Relaxed surfaces of IrNiSn (P63/mmc)

Miller indices refer to the conventional cell with roughly a = 4.3 Å, c = 5.5 Å. A slab's termination, or an adsorbate's site, needn't be the most stable one. Unless it was free, the lattice is the bulk crystal's, which may come from another functional.

A (11-20) slab with H added as an adsorbate (1 H, 8 Ir, 8 Ni and 8 Sn atoms), relaxed in RPBE with the first 12 atoms held:
25
Lattice="5.6176 0 0 0 7.5523 0 0 0 20.8605" pbc="T T F"
Sn 1.404 2.411 5.616
Sn 4.213 5.142 5.616
Ni 4.213 2.415 5.976
Ni 1.404 5.138 5.976
Ir 0 0 6.142
Ir 2.809 0 6.142
Ir 0 3.776 7.924
Ir 2.809 3.776 7.924
Ni 1.404 1.381 7.972
Ni 4.213 6.172 7.972
Sn 4.213 1.205 8.213
Sn 1.404 6.348 8.213
Sn 1.394 2.619 10.133
Sn 4.195 5.003 10.142
Ir 0.008 0.05 10.407
Ni 4.178 2.428 10.358
Ni 1.358 5.202 10.437
Ir 2.808 7.532 10.434
Ni 1.428 1.359 12.349
Ir 2.847 3.794 12.271
Ir 5.575 3.75 12.271
Ni 4.269 6.189 12.383
Sn 4.211 1.316 12.697
Sn 1.435 6.21 12.794
H 1.401 3.097 13.152

A (11-20) slab with H added as an adsorbate (1 H, 8 Ir, 8 Ni and 8 Sn atoms), relaxed in RPBE with the first 12 atoms held:
25
Lattice="5.6176 0 0 0 7.5523 0 0 0 20.8605" pbc="T T F"
Sn 1.404 2.411 5.616
Sn 4.213 5.142 5.616
Ni 4.213 2.415 5.976
Ni 1.404 5.138 5.976
Ir 0 0 6.142
Ir 2.809 0 6.142
Ir 0 3.776 7.924
Ir 2.809 3.776 7.924
Ni 1.404 1.381 7.972
Ni 4.213 6.172 7.972
Sn 4.213 1.205 8.213
Sn 1.404 6.348 8.213
Sn 1.439 2.563 10.155
Sn 4.177 4.994 10.155
Ni 4.301 2.437 10.356
Ni 1.31 5.12 10.36
Ir 2.809 7.55 10.378
Ir 0 0.004 10.464
Ir 2.81 3.78 12.193
Ni 1.436 1.342 12.381
Ir 0.001 3.769 12.381
Ni 4.191 6.21 12.384
Sn 4.207 1.373 12.722
Sn 1.407 6.18 12.726
H 0.038 3.751 13.973

A (11-20) slab (8 Ir, 8 Ni and 8 Sn atoms), relaxed in RPBE with the first 12 atoms held:
24
Lattice="5.6176 0 0 0 7.5523 0 0 0 20.8605" pbc="T T F"
Sn 1.404 2.411 5.616
Sn 4.213 5.142 5.616
Ni 4.213 2.415 5.976
Ni 1.404 5.138 5.976
Ir 0 0 6.142
Ir 2.809 0 6.142
Ir 0 3.776 7.924
Ir 2.809 3.776 7.924
Ni 1.404 1.381 7.972
Ni 4.213 6.172 7.972
Sn 4.213 1.205 8.213
Sn 1.404 6.348 8.213
Sn 1.401 2.582 10.142
Sn 4.209 4.992 10.149
Ir 0.001 0.011 10.424
Ni 4.206 2.412 10.377
Ni 1.395 5.17 10.4
Ir 2.808 7.55 10.443
Ir 2.809 3.786 12.215
Ir 5.614 3.778 12.219
Ni 1.404 1.37 12.373
Ni 4.229 6.192 12.39
Sn 4.212 1.363 12.728
Sn 1.41 6.189 12.756
